Relaxed point defects in Ca12Si12AsGa11N36 (P1)

Each is one defect in a periodic cell, named by the atoms that it adds and removes. Nearby atoms may have rearranged, and its site needn't be the most stable one. Unless it was free, the lattice is the bulk crystal's, which may come from another functional.

B in place of one Si atom (AsBCa12Ga11N36Si11, charge -1), loosely relaxed in r2SCAN:
72
Lattice="-4.91 -8.5364 -0.0094 -9.9712 0.0756 -0.0547 -0.0384 0.0211 -10.206" pbc="T T T"
Ca -9.883 -7.456 -10.203
N -5.333 -7.089 -10.208
Ca -5.09 -4.692 -10.172
N -4.85 -1.366 -10.204
Si -8.465 -4.548 -10.079
Ca -9.851 -1.294 -10.117
B -12.587 -7.721 -10.03
As -7.033 -7.628 -9.963
Ga -11.707 -4.652 -9.985
N -9.988 -3.704 -10.039
Si -3.285 -2.037 -9.958
Ga -6.698 -1.875 -10.04
N -12.713 -7.885 -8.535
N -7.996 -5.035 -8.394
N -2.969 -2.24 -8.22
N -7.139 -2.004 -8.162
N -12.086 -4.786 -8.096
N -7.084 -7.744 -8.022
Ca -4.865 -6.903 -7.802
N -9.849 -7.173 -7.726
N -4.898 -4.375 -7.705
Ca -9.99 -3.681 -7.655
N -9.861 -1.233 -7.642
Ca -4.995 -1.064 -7.636
Ga -11.661 -6.54 -7.507
Si -8.262 -6.545 -7.509
Ga -6.74 -3.783 -7.518
Si -8.2 -0.804 -7.537
Si -3.295 -3.78 -7.418
Ga -1.767 -0.949 -7.337
N -7.934 -6.288 -5.794
N -7.829 -0.513 -5.831
N -2.999 -3.519 -5.684
N -12.078 -6.412 -5.614
N -7.104 -3.624 -5.644
N -2.113 -0.863 -5.45
Ca -9.99 -7.497 -5.172
N -9.866 -4.079 -5.207
N -4.861 -7.151 -5.142
Ca -5.03 -4.732 -5.094
N -4.872 -1.385 -5.134
Si -13.189 -7.549 -4.976
Si -8.273 -4.722 -5.016
Ca -9.894 -1.617 -5.031
Ga -11.675 -4.671 -4.892
Si -3.281 -1.988 -4.866
Ga -6.714 -1.888 -4.937
Ga -6.728 -7.585 -4.85
N -7.897 -4.999 -3.357
N -12.863 -7.806 -3.265
N -2.95 -2.219 -3.128
N -12.001 -4.765 -2.971
N -7.129 -1.961 -3.045
N -7.114 -7.634 -2.91
N -9.891 -7.254 -2.843
N -4.872 -4.358 -2.605
Si -8.383 -6.468 -2.492
N -9.838 -1.277 -2.522
Ca -4.976 -1.054 -2.53
Ca -4.92 -6.858 -2.389
Ga -11.631 -6.568 -2.37
Ca -9.84 -3.813 -2.368
Ga -6.72 -3.765 -2.404
Si -8.19 -0.759 -2.382
Si -3.258 -3.773 -2.326
Ga -1.756 -0.903 -2.268
N -8.708 -5.775 -0.99
N -7.688 -0.442 -0.685
N -3.015 -3.576 -0.585
N -7.112 -3.618 -0.508
N -12.025 -6.514 -0.442
N -2.043 -0.967 -0.332

B in place of one Si atom (AsBCa12Ga11N36Si11, charge +1), loosely relaxed in r2SCAN:
72
Lattice="-4.91 -8.5364 -0.0094 -9.9712 0.0756 -0.0547 -0.0384 0.0211 -10.206" pbc="T T T"
Ca -10.079 -7.496 -10.195
Ca -5.001 -4.535 -10.178
Ca -9.96 -1.535 -10.193
N -4.935 -1.381 -10.223
B -12.726 -7.732 -10.016
As -6.868 -7.498 -9.987
Ga -11.76 -4.706 -10.028
Si -8.341 -4.722 -10.007
Ga -6.785 -1.901 -10.011
Si -3.331 -1.924 -9.98
N -12.771 -7.86 -8.517
N -8.001 -4.989 -8.297
N -2.975 -2.17 -8.278
N -7.157 -7.646 -8.176
N -12.109 -4.756 -8.133
N -7.172 -2 -8.128
Ca -4.837 -6.76 -7.766
N -9.876 -7.144 -7.716
N -4.902 -4.286 -7.689
N -9.908 -1.276 -7.736
Ca -9.997 -3.739 -7.646
Ca -5.044 -1.053 -7.594
Si -8.254 -0.797 -7.552
Ga -11.69 -6.528 -7.506
Si -8.313 -6.497 -7.471
Si -3.288 -3.711 -7.45
Ga -6.746 -3.748 -7.436
Ga -1.782 -0.888 -7.422
N -7.96 -6.28 -5.756
N -7.915 -0.527 -5.829
N -2.956 -3.446 -5.731
N -12.079 -6.415 -5.618
N -7.095 -3.645 -5.539
N -2.16 -0.774 -5.549
N -4.86 -7.077 -5.176
N -9.87 -4.084 -5.155
Ca -9.994 -7.451 -5.08
Ca -4.968 -4.637 -5.074
Ca -9.969 -1.611 -5.077
N -4.906 -1.346 -5.107
Si -13.21 -7.546 -4.989
Ga -6.706 -7.541 -4.894
Ga -11.704 -4.662 -4.924
Si -8.282 -4.734 -4.927
Ga -6.762 -1.866 -4.907
Si -3.288 -1.918 -4.913
N -12.871 -7.817 -3.273
N -7.987 -5.014 -3.188
N -2.921 -2.163 -3.185
N -7.062 -7.62 -2.978
N -12.079 -4.77 -3.015
N -7.171 -1.956 -3.008
N -9.875 -7.167 -2.59
N -4.879 -4.253 -2.564
Ca -9.966 -3.759 -2.514
N -9.883 -1.306 -2.505
Ca -5.007 -1.082 -2.533
Ca -4.873 -6.745 -2.434
Si -8.282 -6.553 -2.392
Ga -11.702 -6.546 -2.356
Ga -6.744 -3.736 -2.363
Si -3.249 -3.697 -2.359
Si -8.24 -0.759 -2.364
Ga -1.756 -0.847 -2.336
N -8.065 -6.346 -0.593
N -2.886 -3.419 -0.639
N -7.822 -0.474 -0.636
N -12.186 -6.522 -0.465
N -7.124 -3.683 -0.468
N -2.192 -0.694 -0.388
N -9.886 -4.128 -0.051
N -5.216 -6.971 -0.031

B in place of one Si atom (AsBCa12Ga11N36Si11, atomic moments summing to 0.7 μB), loosely relaxed in r2SCAN:
72
Lattice="-4.91 -8.5364 -0.0094 -9.9712 0.0756 -0.0547 -0.0384 0.0211 -10.206" pbc="T T T"
Ca -9.969 -7.435 -10.205
N -5.312 -7.064 -10.21
Ca -5.101 -4.653 -10.175
N -9.969 -3.928 -10.181
Ca -9.88 -1.423 -10.154
N -4.89 -1.326 -10.219
Si -8.388 -4.625 -10.054
B -12.658 -7.719 -10.022
Ga -11.766 -4.674 -10.002
Si -3.328 -1.994 -9.97
Ga -6.731 -1.855 -10.022
As -6.957 -7.615 -9.937
N -12.742 -7.867 -8.525
N -7.99 -5.001 -8.346
N -2.994 -2.206 -8.245
N -12.104 -4.76 -8.107
N -7.139 -1.984 -8.14
N -7.097 -7.697 -8.026
Ca -4.852 -6.839 -7.775
N -9.86 -7.128 -7.717
N -4.912 -4.344 -7.7
Ca -9.993 -3.727 -7.669
N -9.88 -1.272 -7.689
Ca -5.013 -1.017 -7.613
Ga -11.681 -6.523 -7.507
Si -8.28 -6.506 -7.477
Ga -6.743 -3.751 -7.475
Si -8.225 -0.796 -7.543
Si -3.311 -3.745 -7.431
Ga -1.775 -0.941 -7.367
N -7.953 -6.263 -5.761
N -7.87 -0.506 -5.832
N -3.016 -3.482 -5.7
N -12.092 -6.399 -5.618
N -7.112 -3.613 -5.59
N -2.128 -0.837 -5.487
N -4.871 -7.121 -5.16
N -9.887 -4.067 -5.188
Ca -10.001 -7.433 -5.104
Ca -5.022 -4.7 -5.081
Ca -9.917 -1.602 -5.067
N -4.891 -1.325 -5.118
Si -13.207 -7.538 -4.984
Si -8.293 -4.704 -4.97
Ga -6.728 -7.572 -4.883
Ga -11.712 -4.65 -4.913
Ga -6.732 -1.857 -4.923
Si -3.3 -1.949 -4.882
N -12.873 -7.796 -3.27
N -7.975 -4.968 -3.27
N -2.967 -2.192 -3.145
N -7.115 -7.637 -2.963
N -12.059 -4.751 -2.997
N -7.144 -1.937 -3.028
N -9.894 -7.15 -2.693
N -4.903 -4.329 -2.59
Ca -9.944 -3.743 -2.475
N -9.862 -1.279 -2.528
Ca -4.994 -1.018 -2.532
Ca -4.929 -6.825 -2.408
Ga -11.693 -6.534 -2.359
Si -8.319 -6.484 -2.446
Ga -6.743 -3.729 -2.38
Si -8.216 -0.745 -2.378
Si -3.29 -3.74 -2.34
Ga -1.767 -0.881 -2.309
N -8.223 -6.079 -0.775
N -7.757 -0.441 -0.665
N -3.014 -3.526 -0.601
N -7.136 -3.596 -0.49
N -12.116 -6.509 -0.448
N -2.088 -0.904 -0.364
